Relaxed point defects in Hg2CdTe2S (Cmc21)

Each is one defect in a periodic cell, named by the atoms that it adds and removes. Nearby atoms may have rearranged, and its site needn't be the most stable one. Unless it was free, the lattice is the bulk crystal's, which may come from another functional.

Te in place of one Hg atom (Cd8Hg15S8Te17, charge +2), loosely relaxed in r2SCAN:
48
Lattice="0 -7.7383 7.3474 0 -7.7383 -7.3474 13.443 0 0" pbc="T T T"
Cd 6.771 -8.822 -3.975
Cd 13.299 -4.905 -3.969
Hg 2.096 -9.06 -3.616
Hg 11.301 -9.121 -3.632
Hg 4.588 -5.344 -3.565
Hg 8.87 -5.263 -3.641
S 0.02 -10.367 -2.877
Te 8.888 -10.31 -2.851
Te 4.538 -10.231 -2.866
S 6.722 -6.537 -2.866
Te 2.081 -6.37 -2.892
Te 11.262 -6.432 -2.793
Cd 6.821 -14.473 -0.378
Cd 13.365 -10.403 -0.327
Cd 6.718 -6.685 -0.313
Cd 13.391 -2.761 -0.261
Hg 2.021 -6.344 -0.055
Hg 4.954 -2.69 -0.116
Te 2.032 -14.135 0.011
Hg 11.089 -14.101 0.018
Hg 8.882 -10.172 -0.043
Hg 4.519 -10.057 -0.049
Hg 8.933 -2.505 -0.008
Hg 11.315 -6.283 0.057
Te 4.57 -12.991 0.763
S 13.187 -12.674 0.825
S 6.699 -8.991 0.768
Te 11.248 -8.988 0.845
Te 4.502 -5.27 0.831
Te 8.845 -5.188 0.826
Te 2.383 -1.432 0.757
S 6.797 -1.219 0.821
Te 8.756 -12.853 0.879
Te 2.108 -9.035 0.889
S 0.007 -5.034 0.892
Te 11.305 -1.282 0.876
Cd 6.808 -8.824 3.302
Cd 13.428 -4.948 3.457
Hg 8.927 -5.25 3.632
Hg 4.849 -5.126 3.649
Hg 2.115 -9.436 3.704
Hg 11.27 -9.104 3.664
Te 4.64 -10.328 4.421
S 6.791 -6.554 4.446
S 13.377 -10.383 4.537
Te 8.888 -10.292 4.516
Te 2.319 -6.501 4.51
Te 11.306 -6.428 4.545

Te in place of one Cd atom (Cd7Hg16S8Te17, charge +2), loosely relaxed in r2SCAN:
48
Lattice="0 -7.7383 7.3474 0 -7.7383 -7.3474 13.443 0 0" pbc="T T T"
Cd 6.726 -8.803 -4.028
Te 0.012 -4.851 -3.886
Hg 2.113 -9.287 -3.763
Hg 11.32 -9.232 -3.75
Hg 4.645 -5.183 -3.736
Hg 8.797 -5.186 -3.728
S 13.432 -10.389 -2.855
S 6.717 -6.515 -2.896
Te 4.567 -10.236 -2.836
Te 8.878 -10.235 -2.832
Te 2.115 -6.425 -2.785
Te 11.325 -6.416 -2.769
Cd 6.714 -6.693 -0.356
Cd 6.718 -14.398 -0.331
Cd 0.004 -10.59 -0.316
Cd 0.004 -2.766 -0.155
Hg 2.184 -14.104 -0.089
Hg 11.245 -14.123 -0.057
Hg 4.635 -10.225 0.011
Hg 8.809 -10.227 0.014
Hg 4.622 -2.504 0.028
Hg 8.808 -2.51 0.02
Hg 2.128 -6.356 0.208
Hg 11.318 -6.366 0.218
S 13.436 -12.95 0.646
Te 4.554 -12.933 0.804
Te 8.877 -12.933 0.812
Te 2.156 -9.11 0.786
Te 11.29 -9.118 0.794
S 6.72 -8.951 0.817
Te 4.59 -5.2 0.817
Te 8.852 -5.209 0.805
Te 2.206 -1.302 0.804
Te 11.232 -1.321 0.809
S 6.719 -1.212 0.785
S -0.001 -5.088 0.864
Cd 6.716 -8.792 3.363
Cd 13.433 -4.963 3.417
Hg 2.223 -9.1 3.605
Hg 11.204 -9.075 3.609
Hg 4.62 -5.222 3.672
Hg 8.818 -5.213 3.655
Te 4.571 -10.282 4.531
Te 8.863 -10.28 4.524
S 6.723 -6.494 4.474
Te 2.188 -6.42 4.451
Te 11.245 -6.409 4.473
S -0.001 -10.306 4.621

Hg in place of one S atom (Cd8Hg17S7Te16, charge -2), relaxed in r2SCAN:
48
Lattice="0 -7.7383 7.3474 0 -7.7383 -7.3474 13.443 0 0" pbc="T T T"
Cd 6.752 -8.958 -3.987
Hg 2.267 -9.206 -3.949
Hg 11.283 -9.242 -3.939
Hg 8.892 -5.396 -3.68
Hg 4.668 -5.274 -3.716
S 0.062 -10.417 -3.219
Cd 0.005 -5.141 -3.204
S 6.732 -6.642 -2.863
Te 4.583 -10.376 -2.806
Te 8.933 -10.361 -2.782
Te 2.333 -6.576 -2.728
Te 11.162 -6.67 -2.578
Hg 11.446 -12.789 -0.928
Cd 13.387 -10.711 -0.708
Cd 6.728 -6.634 -0.323
Cd 6.74 -14.434 -0.245
Hg 1.793 -12.796 -0.16
Cd 0.031 -2.616 -0.028
Hg 9.026 -2.369 0.03
Hg 4.649 -10.276 0.098
Hg 2.197 -6.456 0.129
Hg 4.465 -2.407 0.054
Hg 8.875 -10.349 0.167
Hg 11.273 -6.4 0.284
Te 2.091 -9.184 0.747
S 0.045 -5.079 0.716
Te 2.197 -0.939 0.682
Te 11.306 -0.94 0.691
Te 8.932 -13.072 0.845
Te 4.588 -12.995 0.83
Te 11.402 -9.178 0.82
S 6.769 -8.929 0.819
Te 4.583 -5.161 0.842
Te 8.841 -5.114 0.82
S 6.743 -1.295 0.809
Hg 12.775 -12.674 1.549
Cd 0.066 -5.114 3.275
Cd 6.746 -8.867 3.374
Hg 2.144 -9.225 3.574
Hg 11.384 -9.529 3.658
Hg 4.507 -5.367 3.697
Hg 8.778 -5.304 3.671
Te 11.226 -6.674 4.095
Te 8.866 -10.407 4.508
Te 4.591 -10.333 4.516
Te 2.142 -6.578 4.524
S 6.698 -6.589 4.523
S 0.085 -10.416 4.732

Hg in place of one S atom (Cd8Hg17S7Te16, charge -4), loosely relaxed in r2SCAN:
48
Lattice="0 -7.7383 7.3474 0 -7.7383 -7.3474 13.443 0 0" pbc="T T T"
Cd 6.686 -8.925 -4.031
Hg 2.188 -9.055 -3.907
Hg 11.241 -9.122 -3.904
Hg 4.517 -5.293 -3.811
Hg 8.833 -5.317 -3.825
Cd 13.376 -4.827 -3.826
S 0 -10.299 -3.192
S 6.687 -6.593 -2.94
Te 4.513 -10.32 -2.821
Te 8.874 -10.295 -2.835
Te 11.237 -6.464 -2.767
Te 2.131 -6.431 -2.758
Cd 0.006 -10.898 -0.704
Cd 6.765 -14.503 -0.365
Cd 6.688 -6.861 -0.424
Hg 0.059 -14.589 -0.243
Cd 0.009 -2.653 -0.104
Hg 8.923 -2.656 -0.05
Hg 4.597 -2.59 -0.088
Hg 4.53 -10.406 0.096
Hg 8.943 -10.339 0.092
Hg 2.158 -6.428 0.107
Hg 11.298 -6.386 0.072
Te 4.534 -13.151 0.722
Te 8.964 -13.097 0.706
Te 2.325 -1.185 0.656
Te 11.15 -1.167 0.666
Te 2.046 -9.146 0.812
S 6.716 -9.084 0.797
Te 4.653 -5.274 0.792
Te 8.776 -5.326 0.807
S 13.44 -5.076 0.776
S 6.749 -1.336 0.76
Te 11.378 -9.079 0.863
Hg 11.884 -12.437 1.14
Hg 1.606 -12.458 1.207
Cd 0.003 -4.999 3.335
Cd 6.743 -8.909 3.365
Hg 4.553 -5.335 3.645
Hg 2.008 -8.907 3.68
Hg 11.376 -8.86 3.712
Hg 8.971 -5.313 3.652
Te 4.502 -10.311 4.396
Te 8.942 -10.345 4.425
S 6.749 -6.584 4.431
S 13.424 -10.253 4.653
Te 2.156 -6.299 4.687
Te 11.322 -6.276 4.777

Hg in place of one S atom (Cd8Hg17S7Te16, charge -1, atomic moments summing to 0.6 μB), loosely relaxed in r2SCAN:
48
Lattice="0 -7.7383 7.3474 0 -7.7383 -7.3474 13.443 0 0" pbc="T T T"
Cd 6.734 -8.87 -4.019
Hg 2.188 -9.207 -3.892
Hg 11.304 -9.223 -3.866
Hg 4.652 -5.258 -3.755
Hg 8.947 -5.296 -3.648
S 0.018 -10.448 -3.113
Cd 0.065 -5.054 -3.096
S 6.764 -6.563 -2.91
Te 4.58 -10.31 -2.835
Te 8.908 -10.298 -2.818
Te 2.353 -6.572 -2.71
Te 11.195 -6.619 -2.606
Hg 11.261 -13.476 -0.567
Cd 0.025 -10.882 -0.611
Cd 6.714 -6.591 -0.371
Cd 6.676 -14.452 -0.296
Hg 1.736 -13.061 -0.282
Cd 0.052 -2.605 -0.02
Hg 8.987 -2.406 0.032
Hg 4.627 -10.275 0.061
Hg 8.864 -10.211 0.075
Hg 4.434 -2.404 0.051
Hg 2.197 -6.474 0.15
Hg 11.303 -6.464 0.233
S 0.039 -5.081 0.706
Te 11.279 -1.002 0.731
Te 2.184 -0.921 0.73
Te 4.513 -12.989 0.784
Te 8.779 -12.933 0.849
Te 11.444 -9.28 0.782
Te 2.081 -9.212 0.754
S 6.735 -8.894 0.774
Te 8.881 -5.152 0.807
Te 4.574 -5.143 0.822
S 6.729 -1.282 0.785
Hg 12.828 -12.745 1.635
Cd 6.74 -8.836 3.319
Cd 0.138 -5.078 3.253
Hg 11.398 -9.434 3.634
Hg 2.19 -9.289 3.57
Hg 4.603 -5.274 3.681
Hg 8.781 -5.227 3.658
Te 11.272 -6.559 4.122
Te 2.232 -6.574 4.403
Te 4.63 -10.328 4.515
Te 8.887 -10.317 4.499
S 6.736 -6.566 4.493
S 0.086 -10.327 4.746

Hg in place of one Te atom (Cd8Hg17S8Te15, charge +2), relaxed in r2SCAN:
48
Lattice="0 -7.7383 7.3474 0 -7.7383 -7.3474 13.443 0 0" pbc="T T T"
Cd 6.766 -8.842 -4.036
Cd 13.141 -4.844 -4.049
Hg 2.115 -9.666 -3.756
Hg 11.184 -9.154 -3.785
Hg 8.951 -5.304 -3.662
Hg 5.073 -4.959 -3.715
S 13.342 -10.399 -2.867
Hg 2.329 -6.359 -2.944
Te 4.602 -10.268 -2.795
Te 8.845 -10.322 -2.803
S 6.765 -6.582 -2.839
Te 11.33 -6.504 -2.76
Cd 6.688 -14.38 -0.307
Cd 13.365 -10.539 -0.322
Cd 6.737 -6.718 -0.283
Cd 0.007 -2.782 -0.3
Hg 8.83 -2.493 -0.05
Hg 2.014 -14.067 0.016
Hg 11.215 -14.107 -0.033
Hg 4.677 -10.3 0.086
Hg 8.858 -10.22 0.052
Hg 11.238 -6.398 0.119
Hg 4.595 -2.427 0.069
Hg 2.092 -6.318 0.442
Te 2.169 -9.086 0.69
S 13.363 -12.829 0.812
Te 4.573 -5.172 0.794
Te 8.833 -5.181 0.839
S 13.389 -5.077 0.825
Te 11.253 -1.337 0.776
S 6.724 -1.212 0.784
Te 4.486 -12.984 0.886
Te 8.839 -12.934 0.854
Te 11.272 -9.088 0.895
S 6.715 -8.981 0.863
Te 2.139 -1.297 0.862
Cd 6.642 -8.841 3.422
Cd 13.367 -4.986 3.41
Hg 1.991 -9.016 3.504
Hg 8.803 -5.277 3.672
Hg 4.608 -5.244 3.67
Hg 11.268 -9.181 3.753
S 0.023 -10.409 4.491
Te 8.823 -10.334 4.486
S 6.677 -6.531 4.495
Te 11.226 -6.461 4.495
Te 2.154 -6.394 4.521
Te 4.398 -10.214 4.552

Hg in place of one Te atom (Cd8Hg17S8Te15, charge -2), loosely relaxed in r2SCAN:
48
Lattice="0 -7.7383 7.3474 0 -7.7383 -7.3474 13.443 0 0" pbc="T T T"
Hg 1.807 -8.714 -4.086
Cd 13.134 -4.861 -4.103
Cd 6.691 -8.834 -3.965
Hg 11.347 -9.263 -3.587
Hg 8.802 -5.273 -3.59
Hg 3.917 -6.281 -3.211
Te 4.365 -10.092 -2.926
Te 8.844 -10.33 -2.821
S 6.802 -6.568 -2.845
Te 11.245 -6.461 -2.779
S 13.406 -10.488 -2.74
Hg 1.083 -6.858 -2.292
Hg 2.433 -5.605 -0.367
Cd 6.64 -14.277 -0.253
Cd 6.797 -6.737 -0.333
Cd 13.401 -2.815 -0.343
Hg 4.832 -2.492 -0.274
Cd 0.128 -10.524 -0.195
Hg 2.427 -14.138 -0.117
Hg 4.431 -10.349 -0.093
Hg 11.343 -14.049 0.031
Hg 8.887 -2.457 0.02
Hg 8.786 -10.192 0.056
Hg 11.445 -6.292 0.156
Te 2.286 -1.425 0.54
Te 2.184 -8.823 0.719
S 0.112 -12.894 0.8
Te 11.285 -9.074 0.816
S 6.657 -8.99 0.833
Te 8.929 -5.201 0.84
S 6.786 -1.142 0.808
Te 8.907 -12.907 0.87
Te 11.32 -1.293 0.889
Te 4.852 -5.083 0.951
S 13.416 -4.969 0.987
Te 4.584 -12.879 1.062
Cd 6.606 -8.845 3.4
Hg 2.398 -9.154 3.505
Cd 13.335 -4.983 3.503
Hg 11.367 -9.238 3.662
Hg 8.79 -5.308 3.697
Hg 4.597 -5.046 3.821
Te 4.619 -10.599 4.336
S 0.097 -10.435 4.439
Te 2.18 -6.438 4.427
Te 8.883 -10.27 4.508
S 6.656 -6.54 4.529
Te 11.212 -6.53 4.545

Hg in place of one Te atom (Cd8Hg17S8Te15, charge -4), relaxed in r2SCAN:
48
Lattice="0 -7.7383 7.3474 0 -7.7383 -7.3474 13.443 0 0" pbc="T T T"
Cd 6.702 -8.85 -3.947
Hg 3.038 -4.81 -3.933
Hg 1.157 -7.927 -3.767
Cd 0.306 -5.132 -3.829
Hg 8.878 -5.355 -3.565
Hg 11.406 -9.187 -3.512
Te 4.41 -10.253 -3.028
S 6.78 -6.542 -2.891
Te 8.901 -10.301 -2.821
Te 11.351 -6.391 -2.783
S 0.005 -10.443 -2.664
Hg 3.868 -7.201 -2.445
Hg 1.449 -6.174 -1.033
Cd 6.678 -6.679 -0.36
Cd 6.734 -14.435 -0.324
Hg 2.267 -14.237 -0.155
Hg 4.442 -10.375 -0.205
Cd 0.108 -2.702 -0.233
Cd 0.122 -10.566 -0.142
Hg 4.6 -2.697 -0.053
Hg 8.895 -2.445 0.038
Hg 11.387 -14.018 0.12
Hg 8.859 -10.211 0.054
Hg 11.357 -6.241 0.09
Te 4.417 -5.386 0.719
Te 4.634 -12.979 0.825
S 6.698 -9.001 0.753
Te 2.215 -8.924 0.788
Te 8.84 -5.196 0.838
S 6.738 -1.253 0.82
S 0.105 -12.901 0.868
Te 8.896 -12.936 0.869
Te 11.309 -9.038 0.863
Te 2.316 -1.377 0.904
Te 11.31 -1.282 0.928
S 13.274 -4.896 1.034
Cd 6.766 -8.812 3.282
Hg 4.754 -5.141 3.502
Cd 13.413 -4.932 3.537
Hg 2.203 -9.192 3.601
Hg 11.373 -9.206 3.713
Hg 8.91 -5.272 3.691
Te 2.236 -6.423 4.39
S 0.024 -10.424 4.545
Te 4.693 -10.263 4.463
Te 8.902 -10.3 4.512
S 6.8 -6.555 4.469
Te 11.275 -6.494 4.598

Hg in place of one Te atom (Cd8Hg17S8Te15, charge -1, atomic moments summing to 0.6 μB), loosely relaxed in r2SCAN:
48
Lattice="0 -7.7383 7.3474 0 -7.7383 -7.3474 13.443 0 0" pbc="T T T"
Cd 13.119 -4.798 -4.122
Cd 6.747 -8.76 -4.017
Hg 2.021 -9.305 -3.876
Hg 11.294 -9.172 -3.684
Hg 8.772 -5.261 -3.633
S 6.746 -6.524 -2.859
Hg 3.891 -6.024 -2.895
S 13.347 -10.517 -2.833
Te 8.851 -10.296 -2.84
Te 4.523 -10.143 -2.832
Te 11.234 -6.416 -2.822
Hg 1.081 -7.033 -2.522
Cd 6.631 -14.271 -0.277
Cd 0.037 -10.507 -0.281
Cd 6.809 -6.702 -0.349
Cd 0.018 -2.76 -0.342
Hg 4.682 -2.388 -0.209
Hg 2.362 -6.184 -0.092
Hg 11.32 -14.053 -0.011
Hg 2.376 -13.975 -0.042
Hg 4.57 -10.369 0.028
Hg 8.811 -10.183 0.034
Hg 8.852 -2.451 -0.023
Hg 11.402 -6.284 0.08
Te 2.218 -1.284 0.695
Te 8.899 -12.898 0.832
S 0.057 -12.842 0.782
Te 2.197 -8.984 0.773
S 6.689 -8.953 0.836
Te 11.289 -9.037 0.813
Te 8.929 -5.176 0.83
S 0.069 -5.031 0.811
Te 11.304 -1.301 0.82
S 6.759 -1.145 0.781
Te 4.759 -5.069 0.876
Te 4.61 -12.914 1.157
Cd 13.399 -5.031 3.345
Cd 6.634 -8.805 3.406
Hg 2.357 -9.105 3.638
Hg 11.352 -9.183 3.673
Hg 8.814 -5.273 3.687
Hg 4.603 -5.108 3.702
Te 4.617 -10.506 4.382
S 0.098 -10.389 4.444
Te 8.892 -10.26 4.48
S 6.68 -6.49 4.511
Te 11.254 -6.468 4.493
Te 2.193 -6.39 4.478

Hg in place of one Te atom (Cd8Hg17S8Te15, charge -3, atomic moments summing to 0.6 μB), relaxed in r2SCAN:
48
Lattice="0 -7.7383 7.3474 0 -7.7383 -7.3474 13.443 0 0" pbc="T T T"
Cd 0.215 -5.04 -3.977
Cd 6.71 -8.801 -3.92
Hg 2.956 -4.86 -3.902
Hg 1.298 -7.936 -3.662
Hg 11.367 -9.193 -3.572
Hg 8.914 -5.348 -3.632
Te 4.358 -10.095 -2.978
S 6.838 -6.506 -2.852
S 0.002 -10.456 -2.799
Te 8.881 -10.302 -2.825
Te 11.388 -6.391 -2.841
Hg 3.963 -6.984 -2.129
Hg 1.187 -6.95 -0.938
Cd 6.723 -14.408 -0.306
Cd 0.085 -10.603 -0.266
Cd 6.73 -6.635 -0.311
Hg 2.281 -14.162 -0.157
Hg 4.574 -10.37 -0.191
Cd 0.096 -2.697 -0.229
Hg 11.349 -14.079 0.007
Hg 4.592 -2.63 0.038
Hg 8.845 -2.443 -0.022
Hg 8.858 -10.181 0.052
Hg 11.343 -6.25 0.053
S 0.051 -12.921 0.783
Te 8.917 -12.927 0.825
S 6.708 -8.966 0.797
Te 11.33 -9.042 0.827
Te 4.419 -5.34 0.76
S 0.039 -5.032 0.802
S 6.734 -1.226 0.84
Te 4.634 -12.958 0.895
Te 2.22 -9.132 0.904
Te 8.889 -5.173 0.855
Te 11.279 -1.319 0.879
Te 2.243 -1.281 0.994
Cd 6.698 -8.806 3.344
Cd 0.06 -4.939 3.346
Hg 4.757 -4.985 3.524
Hg 11.364 -9.173 3.694
Hg 8.888 -5.292 3.723
Hg 2.206 -9.146 3.758
Te 2.274 -6.378 4.394
S 0.013 -10.413 4.55
Te 4.654 -10.324 4.536
Te 8.899 -10.294 4.475
S 6.749 -6.518 4.485
Te 11.333 -6.445 4.495

Cd in place of one S atom (Cd9Hg16S7Te16, charge +4), relaxed in r2SCAN:
48
Lattice="0 -7.7383 7.3474 0 -7.7383 -7.3474 13.443 0 0" pbc="T T T"
Cd 0.082 -7.945 -4.748
Cd 6.747 -8.672 -4.058
Hg 4.622 -5.174 -3.652
Hg 2.469 -9.496 -3.595
Hg 8.722 -5.122 -3.614
Hg 10.985 -9.237 -3.548
Cd 13.408 -4.92 -3.221
S 13.44 -10.276 -3.055
Te 4.84 -10.431 -2.856
Te 8.683 -10.397 -2.857
Te 2.187 -6.561 -2.948
S 6.688 -6.471 -2.852
Te 11.144 -6.461 -2.847
Cd 0 -9.811 -0.605
Hg 2.704 -14.321 -0.332
Hg 10.731 -14.269 -0.284
Cd 6.706 -14.213 -0.348
Cd 6.721 -6.601 -0.313
Cd 0.012 -2.733 -0.348
Hg 4.677 -10.113 -0.061
Hg 8.776 -10.121 -0.062
Hg 2.089 -6.335 0.007
Hg 4.816 -2.493 -0.03
Hg 8.661 -2.502 -0.044
Hg 11.294 -6.336 0.064
Te 4.519 -5.145 0.727
S 13.425 -5.04 0.734
Te 11.219 -9.05 0.811
Te 2.231 -9.04 0.787
S 6.725 -8.869 0.822
Te 8.886 -5.127 0.788
Te 2.199 -1.331 0.818
S 6.741 -1.044 0.772
Te 4.582 -12.79 0.876
Te 8.809 -12.784 0.902
Te 11.353 -1.239 0.876
Cd 13.44 -4.903 3.276
Cd 6.722 -8.843 3.361
Hg 4.659 -5.391 3.51
Hg 2.173 -9.104 3.62
Hg 11.329 -9.079 3.641
Hg 8.796 -5.368 3.578
Te 2.16 -6.378 4.351
Te 11.293 -6.365 4.389
S 0.019 -10.247 4.479
Te 4.536 -10.248 4.51
Te 8.938 -10.201 4.515
S 6.72 -6.55 4.467

Cd in place of one S atom (Cd9Hg16S7Te16, charge -2), relaxed in r2SCAN:
48
Lattice="0 -7.7383 7.3474 0 -7.7383 -7.3474 13.443 0 0" pbc="T T T"
Cd 13.261 -6.661 -6.027
Hg 2.162 -9.15 -3.914
Cd 6.729 -8.933 -3.945
Hg 11.269 -9.221 -3.845
Hg 4.661 -5.293 -3.664
Hg 8.859 -5.344 -3.68
Cd 0.007 -5.137 -3.742
S 0.03 -10.421 -3.139
Te 4.528 -10.356 -2.847
Te 8.898 -10.359 -2.783
S 6.743 -6.62 -2.822
Te 11.194 -6.558 -2.683
Te 2.283 -6.529 -2.725
Cd 0.093 -10.734 -0.61
Cd 6.682 -14.46 -0.31
Cd 6.733 -6.615 -0.277
Cd 0.026 -2.769 -0.205
Hg 1.816 -12.851 -0.122
Hg 11.533 -12.57 -0.137
Hg 4.658 -10.31 0.042
Hg 4.515 -2.462 0.03
Hg 8.877 -2.44 -0.043
Hg 8.854 -10.268 0.13
Hg 2.11 -6.463 0.127
Hg 11.216 -6.444 0.175
Te 2.16 -1.074 0.654
Te 11.295 -1.138 0.705
Te 2.13 -9.188 0.78
Te 11.393 -9.147 0.808
S 6.733 -8.921 0.829
Te 4.535 -5.189 0.83
S 13.423 -5.134 0.766
S 6.722 -1.269 0.839
Te 4.595 -13.006 0.869
Te 8.795 -13.009 0.862
Te 8.855 -5.128 0.909
Cd 0.015 -5.114 3.329
Cd 6.725 -8.866 3.39
Hg 2.078 -9.22 3.629
Hg 11.361 -9.17 3.636
Hg 4.546 -5.354 3.682
Hg 8.972 -5.369 3.771
S -0.001 -10.526 4.536
Te 8.897 -10.35 4.482
Te 4.567 -10.329 4.508
Te 2.17 -6.562 4.508
S 6.737 -6.564 4.488
Te 11.35 -6.552 4.604

Cd in place of one S atom (Cd9Hg16S7Te16, charge -4), relaxed in r2SCAN:
48
Lattice="0 -7.7383 7.3474 0 -7.7383 -7.3474 13.443 0 0" pbc="T T T"
Cd 6.689 -8.902 -3.996
Hg 2.178 -9.125 -3.88
Hg 11.23 -9.019 -3.918
Hg 8.852 -5.252 -3.857
Cd 0.189 -4.794 -3.837
Hg 4.571 -5.287 -3.724
S 13.394 -10.339 -3.272
S 6.749 -6.566 -2.917
Te 11.321 -6.358 -2.858
Te 4.533 -10.315 -2.792
Te 8.896 -10.27 -2.837
Te 2.239 -6.516 -2.661
Cd 0.177 -11.239 -0.897
Cd 6.711 -6.742 -0.384
Hg 13.379 -14.554 -0.294
Cd 6.709 -14.461 -0.308
Cd 13.432 -2.666 -0.112
Hg 11.3 -6.519 -0.032
Hg 4.526 -2.56 0.027
Hg 8.887 -2.607 0.026
Hg 4.502 -10.283 0.13
Hg 8.873 -10.308 0.094
Hg 2.188 -6.56 0.187
Te 11.134 -1.134 0.643
Te 8.924 -13.071 0.677
S 0.009 -5.109 0.682
Te 2.275 -1.131 0.691
Te 4.508 -13.048 0.789
Te 11.399 -9.17 0.779
S 6.695 -9.005 0.805
Te 4.627 -5.264 0.84
Te 8.848 -5.308 0.803
S 6.707 -1.307 0.798
Te 1.96 -9.249 0.873
Cd 1.625 -12.639 1.125
Hg 11.909 -12.344 1.196
Cd 13.41 -5.044 3.199
Cd 6.718 -8.875 3.376
Hg 11.328 -8.937 3.624
Hg 2.076 -8.912 3.726
Hg 4.537 -5.35 3.69
Hg 8.91 -5.291 3.657
Te 4.527 -10.306 4.474
Te 8.906 -10.312 4.459
S 6.732 -6.567 4.472
Te 11.293 -6.322 4.644
S 13.42 -10.248 4.664
Te 2.118 -6.275 4.663

Cd in place of one S atom (Cd9Hg16S7Te16, charge +1, atomic moments summing to 0.5 μB), loosely relaxed in r2SCAN:
48
Lattice="0 -7.7383 7.3474 0 -7.7383 -7.3474 13.443 0 0" pbc="T T T"
Cd 6.722 -8.829 -3.994
Hg 2.189 -9.061 -3.777
Hg 11.277 -9.104 -3.668
Hg 4.581 -5.264 -3.661
Cd 13.307 -4.902 -3.67
Hg 8.835 -5.259 -3.584
S 0.023 -10.357 -3.002
Te 4.558 -10.28 -2.859
S 6.703 -6.537 -2.881
Te 8.882 -10.293 -2.842
Te 2.131 -6.401 -2.824
Te 11.202 -6.471 -2.696
Cd 0.085 -10.241 -0.512
Cd 6.686 -14.405 -0.294
Hg 2.089 -13.918 -0.267
Cd 6.716 -6.656 -0.332
Hg 10.925 -14.261 -0.189
Cd 0.103 -2.774 -0.171
Hg 4.694 -10.286 -0.028
Hg 8.859 -10.186 -0.023
Hg 2.108 -6.4 0.036
Hg 4.622 -2.488 0.009
Hg 8.849 -2.506 -0.005
Hg 11.297 -6.425 0.155
Te 4.556 -12.949 0.836
Te 2.237 -9.135 0.837
S 6.751 -8.939 0.798
Te 4.545 -5.203 0.778
Te 8.872 -5.199 0.847
S 13.434 -5.116 0.814
Te 11.299 -1.338 0.848
Te 2.239 -1.195 0.76
S 6.751 -1.224 0.805
Te 8.809 -12.88 0.9
Cd 13.32 -12.884 0.915
Te 11.334 -9.169 0.887
Cd 6.728 -8.809 3.344
Cd 0.094 -4.959 3.362
Hg 4.704 -5.207 3.609
Hg 2.159 -9.24 3.698
Hg 8.797 -5.236 3.674
Hg 11.346 -9.173 3.761
Te 2.266 -6.472 4.287
Te 11.295 -6.397 4.411
Te 4.609 -10.304 4.504
Te 8.886 -10.273 4.501
S 6.737 -6.539 4.504
S 0.022 -10.313 4.634

Cd in place of one S atom (Cd9Hg16S7Te16, charge +3, atomic moments summing to 0.5 μB), relaxed in r2SCAN:
48
Lattice="0 -7.7383 7.3474 0 -7.7383 -7.3474 13.443 0 0" pbc="T T T"
Cd 0.014 -7.198 -5.71
Cd 6.724 -8.785 -3.99
Hg 2.247 -9.124 -3.658
Cd 13.431 -5.091 -3.703
Hg 11.188 -9.12 -3.641
Hg 4.642 -5.219 -3.577
Hg 8.797 -5.208 -3.561
S 13.441 -10.282 -3.012
Te 4.611 -10.324 -2.882
Te 8.827 -10.326 -2.871
S 6.721 -6.521 -2.845
Te 2.251 -6.449 -2.747
Te 11.179 -6.449 -2.731
Cd 0.002 -9.843 -0.58
Cd 13.434 -2.863 -0.356
Hg 2.704 -14.285 -0.3
Cd 6.706 -14.27 -0.298
Hg 10.719 -14.272 -0.305
Cd 6.727 -6.613 -0.307
Hg 4.658 -10.127 -0.1
Hg 8.792 -10.147 -0.087
Hg 4.807 -2.533 -0.054
Hg 8.662 -2.511 -0.075
Hg 2.113 -6.36 0.15
Hg 11.316 -6.36 0.174
S 6.725 -8.9 0.804
Te 4.558 -5.158 0.82
Te 8.878 -5.139 0.82
Te 2.167 -1.368 0.793
Te 11.285 -1.34 0.807
S 6.726 -1.097 0.814
Te 4.604 -12.799 0.921
Te 8.816 -12.81 0.931
Te 2.218 -9.089 0.861
Te 11.228 -9.094 0.863
S 13.44 -5.083 0.87
Cd 6.722 -8.776 3.338
Cd 0.013 -4.906 3.429
Hg 4.661 -5.27 3.638
Hg 8.787 -5.272 3.64
Hg 2.122 -9.214 3.705
Hg 11.358 -9.199 3.711
Te 2.183 -6.454 4.376
Te 11.275 -6.442 4.381
S 0.01 -10.461 4.458
Te 4.58 -10.248 4.495
Te 8.885 -10.231 4.481
S 6.723 -6.518 4.509

Cd in place of one S atom (Cd9Hg16S7Te16, charge -1, atomic moments summing to 0.6 μB), relaxed in r2SCAN:
48
Lattice="0 -7.7383 7.3474 0 -7.7383 -7.3474 13.443 0 0" pbc="T T T"
Cd 13.222 -6.762 -5.956
Cd 6.733 -8.888 -3.963
Hg 2.158 -9.183 -3.913
Hg 11.283 -9.303 -3.823
Hg 4.629 -5.278 -3.7
Hg 8.875 -5.328 -3.682
Cd 0.048 -5.125 -3.702
S 0.052 -10.431 -3.059
Te 4.548 -10.325 -2.852
S 6.735 -6.572 -2.855
Te 8.88 -10.344 -2.791
Te 2.294 -6.552 -2.731
Te 11.218 -6.572 -2.742
Cd 0.046 -10.703 -0.506
Cd 6.682 -14.441 -0.315
Cd 6.736 -6.591 -0.306
Hg 11.54 -12.628 -0.237
Cd 0.045 -2.789 -0.208
Hg 1.758 -13.058 -0.056
Hg 4.682 -10.252 0.017
Hg 4.54 -2.51 0.034
Hg 8.848 -2.442 -0.049
Hg 8.858 -10.231 0.106
Hg 2.113 -6.501 0.114
Hg 11.24 -6.399 0.113
Te 11.314 -1.176 0.73
Te 2.186 -1.118 0.66
Te 4.551 -12.958 0.821
Te 8.818 -12.973 0.843
Te 2.13 -9.233 0.826
Te 11.374 -9.106 0.817
S 6.739 -8.895 0.82
S 0.002 -5.148 0.765
S 6.716 -1.247 0.826
Te 4.528 -5.225 0.856
Te 8.87 -5.12 0.888
Cd 0.004 -5.079 3.318
Cd 6.728 -8.846 3.38
Hg 2.096 -9.226 3.694
Hg 11.35 -9.172 3.651
Hg 4.56 -5.317 3.71
Hg 8.939 -5.342 3.752
S 13.438 -10.508 4.535
Te 4.58 -10.322 4.51
Te 8.895 -10.333 4.482
S 6.732 -6.552 4.489
Te 2.155 -6.511 4.53
Te 11.326 -6.527 4.559
